Relaxed surfaces of Ba2PaP3 (C2/m)

Miller indices refer to the conventional cell with roughly a = 7.6 Å, b = 13.1 Å, c = 7.8 Å, beta = 109.0°. A slab's termination, or an adsorbate's site, needn't be the most stable one. Unless it was free, the lattice is the bulk crystal's, which may come from another functional.

A (001) slab (16 Ba, 24 P and 8 Pa atoms), relaxed in r2SCAN:
48
Lattice="7.5349 0 0 -0.0188 13.0616 0 0 0 30.4734" pbc="T T F"
Ba 7.353 4.083 8.319
Ba 3.838 6.444 8.262
Ba 3.515 11.151 8.303
P 6.395 6.695 9.933
P 2.203 4.467 9.978
P 2.697 8.51 9.956
P 2.798 0.39 10.119
P 5.77 10.908 10.114
P 6.579 1.865 10.168
Ba 1.142 10.95 11.373
Pa 1.199 6.562 11.538
Pa 5.042 0.039 11.624
Pa 1.313 2.152 11.622
Ba 4.997 4.276 11.608
Pa 4.984 8.752 11.565
P 3.583 6.788 13.023
P 7.372 8.48 13.009
P 7.443 0.246 13.122
P 0.323 4.407 13.073
P 3.969 10.87 13.098
P 3.631 1.945 13.196
Ba 6.194 6.509 15.205
Ba 2.454 8.741 15.172
Ba 6.31 10.983 15.213
Ba 6.304 2.173 15.302
Ba 2.564 4.405 15.268
Ba 2.429 12.993 15.26
P 5.127 8.969 17.277
P 4.789 0.045 17.375
P 0.9 6.507 17.4
P 1.315 10.668 17.351
P 1.386 2.434 17.464
P 5.175 4.126 17.45
Pa 3.716 10.875 18.85
Pa 3.774 2.162 18.908
Pa 0.024 4.352 18.935
Ba 3.761 6.638 18.865
Pa 7.445 8.762 18.851
Ba 0.062 13.025 19.1
P 2.179 9.049 20.305
P 2.988 0.006 20.36
P 5.96 10.524 20.355
P 6.061 2.404 20.517
P 2.363 4.219 20.54
P 6.555 6.447 20.495
Ba 4.919 4.47 22.211
Ba 1.405 6.831 22.155
Ba 5.224 12.825 22.171
